Relaxed structures from a DFT study of Sr in place of Hf paired with a vacancy of O at the 180° domain wall on (100) in polar orthorhombic (Pca21) HfO2

They can include metastable forms and reference structures, such as a clean host or a free molecule. Learned potentials proposed many of the starting structures, and made any amorphous part.

The defect with the wall at one place (Hf63O127Sr), relaxed in r2SCAN+rVV10:
191
Lattice="5.0433 5.0175 0 -5.0433 5.0175 0 -0.0796 -0.0986 41.7542" pbc="T T T"
Hf 0.09 4.905 0.172
Hf 0.09 9.923 0.172
O -2.8 5.755 0.602
O 2.243 5.755 0.602
O -1.246 3.391 1.252
O -1.246 8.408 1.252
O 1.275 3.577 1.357
O 1.275 8.594 1.356
O -0.48 0.774 1.938
O -0.48 5.791 1.938
Hf -2.415 4.877 2.435
Hf 2.629 4.877 2.435
Hf 0.061 2.552 2.773
Hf 0.06 7.57 2.773
O -3.09 6.617 3.23
O 1.953 6.616 3.23
O -1.176 3.936 3.841
O 3.867 3.936 3.841
O -3.705 3.918 3.965
O 1.338 3.918 3.965
O -0.603 1.581 4.514
O -0.603 6.598 4.514
Hf -2.447 2.561 5.032
Hf -2.447 7.578 5.032
Hf 0.077 4.886 5.377
Hf 0.077 9.903 5.377
O -3.126 5.866 5.865
O 1.917 5.866 5.864
O -1.187 3.517 6.429
O -1.187 8.535 6.428
O 1.336 3.524 6.577
O 1.336 8.541 6.577
O -0.607 0.854 7.119
O -0.607 5.871 7.119
Hf -2.449 4.899 7.641
Hf 2.595 4.899 7.641
Hf 0.07 2.566 7.983
Hf 0.07 7.583 7.982
O -3.132 6.611 8.481
O 1.912 6.611 8.481
O -1.188 3.946 9.033
O 3.855 3.945 9.029
O -3.712 3.942 9.184
O 1.332 3.941 9.185
O -0.616 1.598 9.727
O -0.616 6.613 9.726
Hf 2.592 2.579 10.25
Hf -2.452 2.579 10.251
Hf -4.973 4.91 10.589
Hf 0.069 4.908 10.59
O -3.138 5.889 11.092
O 1.904 5.889 11.089
O -1.192 3.542 11.644
O -1.191 8.562 11.632
O 1.331 3.544 11.798
O 1.331 8.561 11.79
O -0.616 0.881 12.335
O -0.617 5.894 12.332
Hf -2.455 4.919 12.859
Hf 2.588 4.92 12.857
Hf 0.066 2.588 13.203
Hf 0.067 7.603 13.195
O -3.141 6.63 13.702
O 1.909 6.634 13.7
O 3.853 3.959 14.225
O -1.193 3.966 14.261
O -3.716 3.972 14.39
O 1.326 3.965 14.41
O -0.617 6.62 14.94
O -0.623 1.621 14.953
Hf -2.46 2.599 15.463
Hf 2.595 2.602 15.462
Hf -4.972 4.937 15.801
Hf 0.066 4.924 15.824
O -3.147 5.926 16.33
O 1.897 5.909 16.31
O -1.176 8.59 16.794
O -1.201 3.549 16.9
O 1.342 3.556 17.03
O 1.327 8.559 16.959
O -0.584 0.882 17.604
O -0.636 5.911 17.566
Hf -2.486 4.937 18.075
Hf 2.606 4.905 18.065
Hf 0.11 7.597 18.383
Hf 0.052 2.644 18.461
O 1.886 6.543 18.962
O -3.195 6.589 19.056
O 3.785 3.807 19.342
O -3.635 3.864 19.475
O -1.199 4.179 19.549
O 1.327 3.975 19.677
O -0.711 1.907 20.164
O -0.456 6.737 20.332
Hf -2.499 2.606 20.673
Hf -2.37 7.643 20.703
Sr -4.924 5.018 20.933
Hf 0.059 4.921 21.033
O 2.076 5.85 21.617
O -2.812 5.954 21.701
O -1.18 3.46 22.234
O 1.302 3.495 22.251
O 1.398 8.52 22.345
O -1.244 8.633 22.33
O -0.426 5.76 22.978
Hf -2.444 4.893 23.341
Hf 2.424 4.821 23.362
Hf 0.089 7.613 23.645
Hf 0.088 2.784 23.774
O 2.012 6.645 24.177
O -3.088 6.665 24.27
O 3.695 3.854 24.805
O -1.305 3.884 24.874
O -3.831 4.055 24.881
O 1.176 4.069 24.886
O -0.518 1.429 25.088
O -0.248 6.756 25.564
Hf -2.558 2.524 25.933
Hf -2.426 7.525 25.992
Hf -0.151 9.831 26.27
Hf -0.139 4.905 26.365
O -2.142 5.702 26.788
O 2.794 5.732 26.782
O 1.217 3.339 27.345
O 1.208 8.362 27.402
O -1.307 3.473 27.492
O -1.298 8.551 27.527
O 0.492 0.773 27.963
O 0.465 5.732 28.125
Hf -2.652 4.79 28.571
Hf 2.389 4.822 28.582
Hf -0.088 2.491 28.899
Hf -0.097 7.516 28.93
O -1.986 6.546 29.379
O 3.083 6.539 29.396
O -3.908 3.883 29.979
O 1.14 3.864 29.975
O -1.375 3.858 30.102
O 3.667 3.85 30.121
O 0.57 1.501 30.636
O 0.575 6.54 30.67
Hf -2.629 2.497 31.179
Hf 2.405 2.489 31.172
Hf -0.116 4.823 31.518
Hf -0.119 9.841 31.526
O -1.955 5.799 32.011
O 3.088 5.805 32.018
O 1.143 3.453 32.566
O 1.146 8.472 32.572
O -1.377 3.458 32.716
O -1.38 8.476 32.723
O 0.566 0.795 33.263
O 0.56 5.804 33.269
Hf -2.637 4.833 33.785
Hf 2.403 4.832 33.786
Hf -0.119 2.502 34.128
Hf -0.12 7.518 34.127
O -1.964 6.549 34.625
O 3.08 6.549 34.625
O -3.905 3.881 35.174
O 1.138 3.879 35.175
O -1.381 3.882 35.321
O 3.662 3.881 35.323
O 0.556 1.534 35.881
O 0.557 6.552 35.882
Hf -2.646 2.517 36.391
Hf 2.397 2.517 36.391
Hf -0.124 4.843 36.737
Hf -0.124 9.86 36.737
O -1.969 5.818 37.232
O 3.074 5.818 37.233
O 1.135 3.481 37.785
O 1.135 8.498 37.785
O -1.394 3.466 37.909
O -1.394 8.484 37.91
O 0.518 0.786 38.517
O 0.518 5.803 38.518
Hf -2.631 4.848 38.995
Hf 2.412 4.848 38.995
Hf -0.159 2.523 39.333
Hf -0.159 7.541 39.333
O -2.096 6.63 39.809
O 2.948 6.631 39.809
O -3.844 3.821 40.394
O 1.2 3.821 40.394
O -1.322 4.012 40.496
O 3.721 4.012 40.496
O 0.221 1.642 41.147
O 0.221 6.66 41.148
Hf -2.661 2.493 41.597
Hf 2.382 2.493 41.597
